Relaxed structures: amorphous Si0.7La0.3O1.35N0.34 on 4H-SiC

The learned potential PET-MAD made the insulator by melting and quenching. DFT then relaxed each cell, the stacks only partly.

A periodic stack with two interfaces, and hydrogen caps where the channel is cut (C120H24La12N16O62Si148), relaxed in r2SCAN:
382
Lattice="9.2284 5.328 0 -9.2284 5.328 0 0 0 46.4466" pbc="T T T"
Si -4.565 2.637 0.037
Si -6.203 5.318 0.032
Si -4.609 7.993 0.04
Si 1.599 8.024 0.012
Si -0.035 10.63 0.014
Si 3.109 5.323 0.071
Si 6.169 5.33 0.072
Si -1.523 7.99 0.062
C -1.515 4.458 0.512
C -3.072 7.047 0.517
C -3.017 1.779 0.63
C 0.048 1.758 0.585
C -4.626 4.431 0.597
C -6.139 7.098 0.632
C 0.027 7.129 0.628
C 1.547 4.434 0.651
C 4.636 4.436 0.668
C 3.111 7.096 0.658
C -1.545 9.749 0.702
C 1.509 9.765 0.66
Si -3.061 1.776 2.512
Si 0.012 1.772 2.495
Si 3.074 1.774 2.518
Si -4.612 4.441 2.498
Si -1.536 4.445 2.464
Si 1.534 4.435 2.523
Si 4.617 4.442 2.54
Si -3.078 7.083 2.485
Si 0.007 7.111 2.518
Si 3.083 7.101 2.53
Si 1.528 9.764 2.53
Si -1.536 9.765 2.551
C -1.538 0.888 3.142
C 1.538 0.888 3.142
C -6.152 3.552 3.142
C -3.076 3.552 3.142
C 0 3.552 3.142
C 3.076 3.552 3.142
C 6.152 3.552 3.142
C -4.614 6.216 3.142
C -1.538 6.216 3.142
C 1.538 6.216 3.142
C 4.614 6.216 3.142
C 0 8.88 3.142
Si -1.538 0.888 5.036
Si 1.538 0.888 5.036
Si -6.152 3.552 5.036
Si -3.076 3.552 5.036
Si 0 3.552 5.036
Si 3.076 3.552 5.036
Si 6.152 3.552 5.036
Si -4.614 6.216 5.036
Si -1.538 6.216 5.036
Si 1.538 6.216 5.036
Si 4.614 6.216 5.036
Si 0 8.88 5.036
C -3.076 1.776 5.666
C 0 1.776 5.666
C 3.076 1.776 5.666
C -7.69 4.44 5.666
C -4.614 4.44 5.666
C -1.538 4.44 5.666
C 1.538 4.44 5.666
C 4.614 4.44 5.666
C 7.69 4.44 5.666
C -3.076 7.104 5.666
C 0 7.104 5.666
C 3.076 7.104 5.666
Si -3.076 1.776 7.554
Si 0 1.776 7.554
Si 3.076 1.776 7.554
Si -7.69 4.44 7.554
Si -4.614 4.44 7.554
Si -1.538 4.44 7.554
Si 1.538 4.44 7.554
Si 4.614 4.44 7.554
Si 7.69 4.44 7.554
Si -3.076 7.104 7.554
Si 0 7.104 7.554
Si 3.076 7.104 7.554
C 0 0 8.178
C -4.614 2.664 8.178
C -1.538 2.664 8.178
C 1.538 2.664 8.178
C 4.614 2.664 8.178
C -6.152 5.328 8.178
C -3.076 5.328 8.178
C 0 5.328 8.178
C 3.076 5.328 8.178
C 6.152 5.328 8.178
C -1.538 7.992 8.178
C 1.538 7.992 8.178
Si 0 0 10.071
Si -4.614 2.664 10.071
Si -1.538 2.664 10.071
Si 1.538 2.664 10.071
Si 4.614 2.664 10.071
Si -6.152 5.328 10.071
Si -3.076 5.328 10.071
Si 0 5.328 10.071
Si 3.076 5.328 10.071
Si 6.152 5.328 10.071
Si -1.538 7.992 10.071
Si 1.538 7.992 10.071
C -3.076 1.776 10.702
C 0 1.776 10.702
C 3.076 1.776 10.702
C -7.69 4.44 10.702
C -4.614 4.44 10.702
C -1.538 4.44 10.702
C 1.538 4.44 10.702
C 4.614 4.44 10.702
C 7.69 4.44 10.702
C -3.076 7.104 10.702
C 0 7.104 10.702
C 3.076 7.104 10.702
H -3.076 1.776 11.772
H 0 1.776 11.772
H 3.076 1.776 11.772
H -7.69 4.44 11.772
H -4.614 4.44 11.772
H -1.538 4.44 11.772
H 1.538 4.44 11.772
H 4.614 4.44 11.772
H 7.69 4.44 11.772
H -3.076 7.104 11.772
H 0 7.104 11.772
H 3.076 7.104 11.772
H -3.076 1.776 15.632
H 0 1.776 15.632
H 3.076 1.776 15.632
H -7.69 4.44 15.632
H -4.614 4.44 15.632
H -1.538 4.44 15.632
H 1.538 4.44 15.632
H 4.614 4.44 15.632
H 7.69 4.44 15.632
H -3.076 7.104 15.632
H 0 7.104 15.632
H 3.076 7.104 15.632
C -3.076 1.776 16.702
C 0 1.776 16.702
C 3.076 1.776 16.702
C -7.69 4.44 16.702
C -4.614 4.44 16.702
C -1.538 4.44 16.702
C 1.538 4.44 16.702
C 4.614 4.44 16.702
C 7.69 4.44 16.702
C -3.076 7.104 16.702
C 0 7.104 16.702
C 3.076 7.104 16.702
Si 0 0 17.333
Si -4.614 2.664 17.333
Si -1.538 2.664 17.333
Si 1.538 2.664 17.333
Si 4.614 2.664 17.333
Si -6.152 5.328 17.333
Si -3.076 5.328 17.333
Si 0 5.328 17.333
Si 3.076 5.328 17.333
Si 6.152 5.328 17.333
Si -1.538 7.992 17.333
Si 1.538 7.992 17.333
C 0 0 19.227
C -4.614 2.664 19.227
C -1.538 2.664 19.227
C 1.538 2.664 19.227
C 4.614 2.664 19.227
C -6.152 5.328 19.227
C -3.076 5.328 19.227
C 0 5.328 19.227
C 3.076 5.328 19.227
C 6.152 5.328 19.227
C -1.538 7.992 19.227
C 1.538 7.992 19.227
Si -3.076 1.776 19.85
Si 0 1.776 19.85
Si 3.076 1.776 19.85
Si -7.69 4.44 19.85
Si -4.614 4.44 19.85
Si -1.538 4.44 19.85
Si 1.538 4.44 19.85
Si 4.614 4.44 19.85
Si 7.69 4.44 19.85
Si -3.076 7.104 19.85
Si 0 7.104 19.85
Si 3.076 7.104 19.85
C -3.076 1.776 21.738
C 0 1.776 21.738
C 3.076 1.776 21.738
C -7.69 4.44 21.738
C -4.614 4.44 21.738
C -1.538 4.44 21.738
C 1.538 4.44 21.738
C 4.614 4.44 21.738
C 7.69 4.44 21.738
C -3.076 7.104 21.738
C 0 7.104 21.738
C 3.076 7.104 21.738
Si -1.538 0.888 22.369
Si 1.538 0.888 22.369
Si -6.152 3.552 22.369
Si -3.076 3.552 22.369
Si 0 3.552 22.369
Si 3.076 3.552 22.369
Si 6.152 3.552 22.369
Si -4.614 6.216 22.369
Si -1.538 6.216 22.369
Si 1.538 6.216 22.369
Si 4.614 6.216 22.369
Si 0 8.88 22.369
C -1.538 0.888 24.262
C 1.538 0.888 24.262
C -6.152 3.552 24.262
C -3.076 3.552 24.262
C 0 3.552 24.262
C 3.076 3.552 24.262
C 6.152 3.552 24.262
C -4.614 6.216 24.262
C -1.538 6.216 24.262
C 1.538 6.216 24.262
C 4.614 6.216 24.262
C 0 8.88 24.262
Si -0.001 1.774 24.886
Si -7.702 4.448 24.866
Si -4.617 4.447 24.873
Si -1.535 4.434 24.881
Si 1.538 4.441 24.901
Si -6.148 7.104 24.881
Si -3.082 7.105 24.868
Si 0.003 7.105 24.899
Si 3.077 7.093 24.895
Si 6.142 7.106 24.902
Si -1.534 9.766 24.899
Si 4.596 4.443 24.956
C 3.075 1.78 26.744
C -7.716 4.465 26.736
C -3.083 7.095 26.716
C -0.01 1.781 26.752
C -1.544 4.423 26.78
C -4.634 4.46 26.766
C 1.511 4.451 26.794
C 0.003 7.107 26.824
C 3.057 7.101 26.789
C 6.11 7.123 26.788
C -1.535 9.754 26.778
C 4.554 4.447 26.934
Si -3.076 5.32 27.332
Si -6.183 5.351 27.309
Si -0.014 0.018 27.423
Si -1.549 2.64 27.361
Si -4.652 2.693 27.399
Si 1.546 2.671 27.415
Si -0.025 5.311 27.402
Si -1.57 7.983 27.359
Si 1.546 8.04 27.36
Si 6.156 5.328 27.48
Si 2.967 5.368 27.522
Si -4.617 7.938 27.475
O -1.509 2.506 29.031
O -4.885 2.949 29.015
O -6.421 5.236 29.044
O -2.951 5.374 28.985
O -1.73 7.771 28.999
O 1.736 8.212 28.985
N 1.717 2.579 29.082
O -0.031 5.255 29.072
N 6.426 5.394 29.099
N 0.06 0.23 29.216
N -4.461 7.661 29.15
O 2.558 5.51 29.258
Si -3.053 6.892 29.63
Si -1.54 0.907 29.705
Si 1.552 1.052 29.701
Si 3.019 8.907 29.77
Si 1.105 5.789 30.144
La 3.575 3.547 30.816
O 0.542 7.041 30.939
La -1.445 3.784 31.112
O -2.639 6.828 31.172
O 1.931 1.185 31.256
N -1.667 1.157 31.377
N -6.202 3.674 31.389
O 1.096 4.629 31.363
La -1.172 8.532 31.356
O 5.666 4.386 31.468
O -3.423 3.894 31.775
Si 6.068 5.875 31.965
O 4.733 6.869 32.036
Si -4.825 3.231 32.242
O 2.877 4.288 33.11
Si 1.275 4.357 33.057
La -8.171 5.871 33.184
N 0.236 3.02 33.304
O 6.214 5.587 33.606
O -0.68 9.726 33.591
O -2.743 8.299 33.846
N -5.04 3.363 33.937
O -3.874 5.838 34.04
O 0.732 5.584 34.06
Si 7.108 4.423 34.394
La 4.017 6.305 34.485
Si -2.982 6.985 34.747
Si -4.926 4.784 34.759
Si -0.234 2.743 34.923
O -6.42 5.567 34.944
O -1.396 1.657 35.178
O -1.523 6.491 35.241
Si -0.203 5.565 35.452
O 1.11 2.017 35.551
O -0.811 4.063 35.611
N 6.809 4.682 36.024
O -3.887 7.412 36.034
O 3.143 4.787 36.118
O 2.748 7.366 36.243
Si -7.186 6.249 36.338
O -4.431 4.815 36.393
Si 6.99 6.319 36.431
O 5.474 6.886 36.609
O -8.22 5.073 36.82
Si 2.221 5.936 36.831
N 0.566 5.856 36.906
Si -4.532 6.339 37.164
N -6.101 6.779 37.458
La 4.953 4.014 37.674
O -1.456 1.403 37.834
O -0.596 8.537 37.95
La 4.063 8.225 38.056
Si 0.607 9.561 38.159
O 3 5.936 38.298
N -3.491 6.696 38.45
La -0.939 6.576 38.759
O 1.921 8.924 38.856
Si 7.812 6.009 39.304
O 0.066 10.612 39.345
O 6.455 5.103 39.413
O -4.791 4.628 39.678
Si 2.936 5.533 39.877
Si -3.981 6.001 39.916
N 3.647 4.042 40.045
O 1.305 5.563 40.184
O 3.825 6.757 40.468
O -1.512 1.59 40.654
O -2.601 5.834 40.736
La -6.917 5.019 40.863
O -4.948 6.908 40.962
Si 3.2 2.857 41.132
O -0.354 7.254 41.239
O 1.756 2.141 41.27
Si 0.589 5.995 41.582
La 5.672 6.002 41.591
O -0.379 4.881 42.227
La -0.448 2.62 42.637
O 3.455 3.57 42.627
O 1.806 6.293 42.609
O -2.941 2.839 42.687
O 7.185 4.166 42.683
La -2.168 6.842 42.668
N -5.412 4.019 42.843
O 1.241 9.851 42.753
Si -4 3.626 43.641
Si -6.823 4.079 43.772
Si 3.175 3.624 44.198
Si 7.569 4.398 44.214
Si 1.782 6.34 44.215
O -3.235 4.998 44.574
O 1.812 2.837 44.748
N 1.841 7.978 44.734
O -1.228 2.669 44.771
O 4.461 2.838 44.849
O 8.893 5.166 44.822
N 3.039 5.262 44.766
O 0.365 5.665 44.81
O -1.568 8.172 44.838
O -4.402 2.616 44.876
O 6.292 5.193 44.876
O -6.5 5.273 44.891
Si -1.458 2.658 46.348
Si -3.106 5.233 46.274
Si 1.574 2.673 46.423
Si 0.061 5.372 46.428

A periodic stack with two interfaces, and hydrogen caps where the channel is cut (C120H24La12N16O62Si148), relaxed in r2SCAN:
382
Lattice="9.2284 5.328 0 -9.2284 5.328 0 0 0 46.744" pbc="T T T"
Si 0.019 0.016 0.02
Si -1.523 2.629 0.022
Si 1.531 2.626 0.025
Si -6.175 5.324 -0.002
Si -0.032 5.282 -0.002
Si -4.609 7.943 0.021
Si 6.133 5.315 0.295
C -0.015 7.088 0.549
C -4.617 4.439 0.599
C 1.514 4.412 0.633
C 4.604 4.411 0.635
C -3.068 7.071 0.56
C 3.057 7.056 0.583
C 6.105 7.101 0.591
C -1.537 9.749 0.551
C 0.003 1.753 0.682
C -1.54 4.405 0.695
C -6.146 7.086 0.664
C 1.522 9.742 0.655
Si -3.088 1.783 2.532
Si 0.008 1.778 2.532
Si -4.616 4.445 2.494
Si -1.534 4.435 2.529
Si 1.527 4.436 2.512
Si 4.609 4.435 2.55
Si -6.148 7.092 2.524
Si -3.072 7.09 2.476
Si -0.006 7.1 2.472
Si 3.068 7.094 2.492
Si -1.532 9.759 2.517
Si 1.537 9.765 2.518
C -1.538 0.888 3.142
C 1.538 0.888 3.142
C -6.152 3.552 3.142
C -3.076 3.552 3.142
C 0 3.552 3.142
C 3.076 3.552 3.142
C 6.152 3.552 3.142
C -4.614 6.216 3.142
C -1.538 6.216 3.142
C 1.538 6.216 3.142
C 4.614 6.216 3.142
C 0 8.88 3.142
Si -1.538 0.888 5.036
Si 1.538 0.888 5.036
Si -6.152 3.552 5.036
Si -3.076 3.552 5.036
Si 0 3.552 5.036
Si 3.076 3.552 5.036
Si 6.152 3.552 5.036
Si -4.614 6.216 5.036
Si -1.538 6.216 5.036
Si 1.538 6.216 5.036
Si 4.614 6.216 5.036
Si 0 8.88 5.036
C -3.076 1.776 5.666
C 0 1.776 5.666
C 3.076 1.776 5.666
C -7.69 4.44 5.666
C -4.614 4.44 5.666
C -1.538 4.44 5.666
C 1.538 4.44 5.666
C 4.614 4.44 5.666
C 7.69 4.44 5.666
C -3.076 7.104 5.666
C 0 7.104 5.666
C 3.076 7.104 5.666
Si -3.076 1.776 7.554
Si 0 1.776 7.554
Si 3.076 1.776 7.554
Si -7.69 4.44 7.554
Si -4.614 4.44 7.554
Si -1.538 4.44 7.554
Si 1.538 4.44 7.554
Si 4.614 4.44 7.554
Si 7.69 4.44 7.554
Si -3.076 7.104 7.554
Si 0 7.104 7.554
Si 3.076 7.104 7.554
C 0 0 8.178
C -4.614 2.664 8.178
C -1.538 2.664 8.178
C 1.538 2.664 8.178
C 4.614 2.664 8.178
C -6.152 5.328 8.178
C -3.076 5.328 8.178
C 0 5.328 8.178
C 3.076 5.328 8.178
C 6.152 5.328 8.178
C -1.538 7.992 8.178
C 1.538 7.992 8.178
Si 0 0 10.071
Si -4.614 2.664 10.071
Si -1.538 2.664 10.071
Si 1.538 2.664 10.071
Si 4.614 2.664 10.071
Si -6.152 5.328 10.071
Si -3.076 5.328 10.071
Si 0 5.328 10.071
Si 3.076 5.328 10.071
Si 6.152 5.328 10.071
Si -1.538 7.992 10.071
Si 1.538 7.992 10.071
C -3.076 1.776 10.702
C 0 1.776 10.702
C 3.076 1.776 10.702
C -7.69 4.44 10.702
C -4.614 4.44 10.702
C -1.538 4.44 10.702
C 1.538 4.44 10.702
C 4.614 4.44 10.702
C 7.69 4.44 10.702
C -3.076 7.104 10.702
C 0 7.104 10.702
C 3.076 7.104 10.702
H -3.076 1.776 11.772
H 0 1.776 11.772
H 3.076 1.776 11.772
H -7.69 4.44 11.772
H -4.614 4.44 11.772
H -1.538 4.44 11.772
H 1.538 4.44 11.772
H 4.614 4.44 11.772
H 7.69 4.44 11.772
H -3.076 7.104 11.772
H 0 7.104 11.772
H 3.076 7.104 11.772
H -3.076 1.776 15.632
H 0 1.776 15.632
H 3.076 1.776 15.632
H -7.69 4.44 15.632
H -4.614 4.44 15.632
H -1.538 4.44 15.632
H 1.538 4.44 15.632
H 4.614 4.44 15.632
H 7.69 4.44 15.632
H -3.076 7.104 15.632
H 0 7.104 15.632
H 3.076 7.104 15.632
C -3.076 1.776 16.702
C 0 1.776 16.702
C 3.076 1.776 16.702
C -7.69 4.44 16.702
C -4.614 4.44 16.702
C -1.538 4.44 16.702
C 1.538 4.44 16.702
C 4.614 4.44 16.702
C 7.69 4.44 16.702
C -3.076 7.104 16.702
C 0 7.104 16.702
C 3.076 7.104 16.702
Si 0 0 17.333
Si -4.614 2.664 17.333
Si -1.538 2.664 17.333
Si 1.538 2.664 17.333
Si 4.614 2.664 17.333
Si -6.152 5.328 17.333
Si -3.076 5.328 17.333
Si 0 5.328 17.333
Si 3.076 5.328 17.333
Si 6.152 5.328 17.333
Si -1.538 7.992 17.333
Si 1.538 7.992 17.333
C 0 0 19.227
C -4.614 2.664 19.227
C -1.538 2.664 19.227
C 1.538 2.664 19.227
C 4.614 2.664 19.227
C -6.152 5.328 19.227
C -3.076 5.328 19.227
C 0 5.328 19.227
C 3.076 5.328 19.227
C 6.152 5.328 19.227
C -1.538 7.992 19.227
C 1.538 7.992 19.227
Si -3.076 1.776 19.85
Si 0 1.776 19.85
Si 3.076 1.776 19.85
Si -7.69 4.44 19.85
Si -4.614 4.44 19.85
Si -1.538 4.44 19.85
Si 1.538 4.44 19.85
Si 4.614 4.44 19.85
Si 7.69 4.44 19.85
Si -3.076 7.104 19.85
Si 0 7.104 19.85
Si 3.076 7.104 19.85
C -3.076 1.776 21.738
C 0 1.776 21.738
C 3.076 1.776 21.738
C -7.69 4.44 21.738
C -4.614 4.44 21.738
C -1.538 4.44 21.738
C 1.538 4.44 21.738
C 4.614 4.44 21.738
C 7.69 4.44 21.738
C -3.076 7.104 21.738
C 0 7.104 21.738
C 3.076 7.104 21.738
Si -1.538 0.888 22.369
Si 1.538 0.888 22.369
Si -6.152 3.552 22.369
Si -3.076 3.552 22.369
Si 0 3.552 22.369
Si 3.076 3.552 22.369
Si 6.152 3.552 22.369
Si -4.614 6.216 22.369
Si -1.538 6.216 22.369
Si 1.538 6.216 22.369
Si 4.614 6.216 22.369
Si 0 8.88 22.369
C -1.538 0.888 24.262
C 1.538 0.888 24.262
C -6.152 3.552 24.262
C -3.076 3.552 24.262
C 0 3.552 24.262
C 3.076 3.552 24.262
C 6.152 3.552 24.262
C -4.614 6.216 24.262
C -1.538 6.216 24.262
C 1.538 6.216 24.262
C 4.614 6.216 24.262
C 0 8.88 24.262
Si -3.064 1.778 24.886
Si 0.001 1.79 24.909
Si -4.622 4.438 24.916
Si 1.544 4.44 24.872
Si 4.62 4.441 24.872
Si 7.691 4.439 24.874
Si -1.541 4.454 24.878
Si -6.147 7.09 24.894
Si -3.076 7.111 24.877
Si 0.012 7.103 24.911
Si 3.079 7.106 24.913
Si 1.523 9.773 24.921
C 1.565 4.447 26.727
C -1.549 4.509 26.747
C 4.628 4.458 26.738
C 7.691 4.452 26.726
C -3.068 7.142 26.732
C -3.028 1.785 26.789
C -4.634 4.428 26.823
C -7.744 4.471 26.837
C -6.133 7.07 26.784
C 0.045 7.102 26.821
C 3.1 7.116 26.843
C 0.007 1.844 26.856
Si 4.634 2.675 27.334
Si -0.092 0.053 27.44
Si -4.56 2.647 27.42
Si 1.603 2.692 27.395
Si -1.543 2.784 27.368
Si 0.034 5.311 27.368
Si 3.093 5.32 27.381
Si 6.17 5.306 27.365
Si -3.113 5.401 27.423
Si -1.516 8.007 27.386
Si -6.183 5.301 27.478
Si 1.559 8.02 27.471
O 1.874 2.79 29.017
O 4.506 2.802 28.99
O 0.14 5.038 28.982
O 3.139 5.09 29.006
O 6.211 5.269 29.019
O -3.229 5.538 28.995
O 8.782 5.583 29.05
O -1.501 8.074 28.965
O -1.727 3.196 29.105
O -6.363 5.151 29.134
O 4.919 7.813 29.059
O 1.737 8.129 29.113
Si 3.178 3.583 29.647
Si 7.473 5.451 30.038
Si -3.074 2.687 30.078
Si 2.188 9.338 30.109
Si -0.612 4.268 30.179
La -2.799 7.198 30.579
N -2.176 1.519 30.977
O -1.472 5.31 31.007
O 0.942 9.843 31.006
O 3.329 3.532 31.21
O -3.521 3.771 31.153
O -1.625 9.611 31.155
N 0.068 3.254 31.33
O -6.013 3.598 31.317
O -0.233 7.464 31.684
Si -0.216 9.031 31.821
O -4.98 6.035 31.881
Si -4.763 4.378 31.967
Si -1.08 2.294 32.133
La 2.074 2.719 32.866
O -0.144 1.292 33.056
O -2.811 6.888 33.08
O -1.877 3.232 33.21
La -0.577 5.737 33.183
Si -4.244 6.295 33.439
O -0.179 9.402 33.385
N -4.303 4.526 33.649
N 1.534 4.624 34.136
O 4.32 5.404 34.233
Si 8.727 5.429 34.232
O 7.088 5.572 34.327
Si -2.904 3.693 34.436
O -5.243 7.163 34.357
O 2.404 7.279 34.621
Si 2.735 5.705 34.687
Si 5.673 6.041 35.037
N -3.644 2.401 35.223
N -1.926 4.862 35.241
N -8.696 5.479 35.547
La -6.002 3.793 35.677
O 2.785 5.27 36.337
La 4.466 3.234 36.508
La 0.361 4.162 36.523
O 5.565 5.291 36.463
Si -2.598 5.609 36.708
O -4.119 4.931 36.784
N -2.641 7.33 36.794
Si -0.268 0.408 37.013
O -0.988 1.877 36.981
O 3.63 7.598 37.437
O -1.12 9.724 37.434
O 2.117 2.755 37.502
La -3.154 2.587 37.738
Si 2.878 6.201 37.732
N -1.552 4.826 37.88
Si -1.949 8.401 37.915
N 1.298 6.283 38.201
O 0.756 0.605 38.383
O 5.908 3.651 38.715
O 3.799 5.201 38.742
Si 1.325 2.11 38.751
O -1.003 7.659 38.996
O 0.158 3.249 39.202
O 6.271 6.289 39.291
Si -0.95 4.51 39.398
Si 0.398 6.96 39.431
Si 5.344 5.02 39.474
O 2.193 1.927 40.094
O -5.52 3.976 40.304
O -0.027 5.567 40.294
O -2.191 4.219 40.394
O 0.991 7.915 40.599
La -7.498 4.883 40.803
La 2.431 4.252 40.922
N 4.917 4.694 41.077
Si -4.976 3.559 41.76
Si -2.332 4.905 41.91
O 5.104 7.462 41.873
O -1.998 6.5 42.12
Si 4.586 5.932 42.248
O -3.918 4.712 42.262
O 2.969 5.93 42.381
O -1.054 9.336 42.498
N 2.844 8.916 42.742
O 1.067 0.885 42.852
O 3.319 3.215 42.902
N -1.319 3.957 42.855
La 0.178 7.518 42.875
La -3.177 8.459 42.867
La -1.503 1.35 43.086
O 5.629 5.516 43.475
Si 3.071 3.39 44.449
Si -6.236 3.619 44.375
Si -7.716 6.199 44.385
Si -1.467 4.224 44.484
N 1.734 2.475 45.048
N -6.389 5.24 45.012
O -1.57 8.01 44.962
O 0.143 0.211 45.132
N -1.532 2.65 45.109
O 4.492 2.765 45.127
O -4.935 2.867 45.084
O 3.008 4.903 45.123
O -2.779 5.11 45.094
O -0.183 5.15 45.107
O 1.669 8.095 45.065
Si -1.553 7.952 46.555
Si -3.036 5.269 46.703
Si 3.037 5.262 46.725
Si 1.521 7.98 46.723
Si 4.55 8.011 46.694
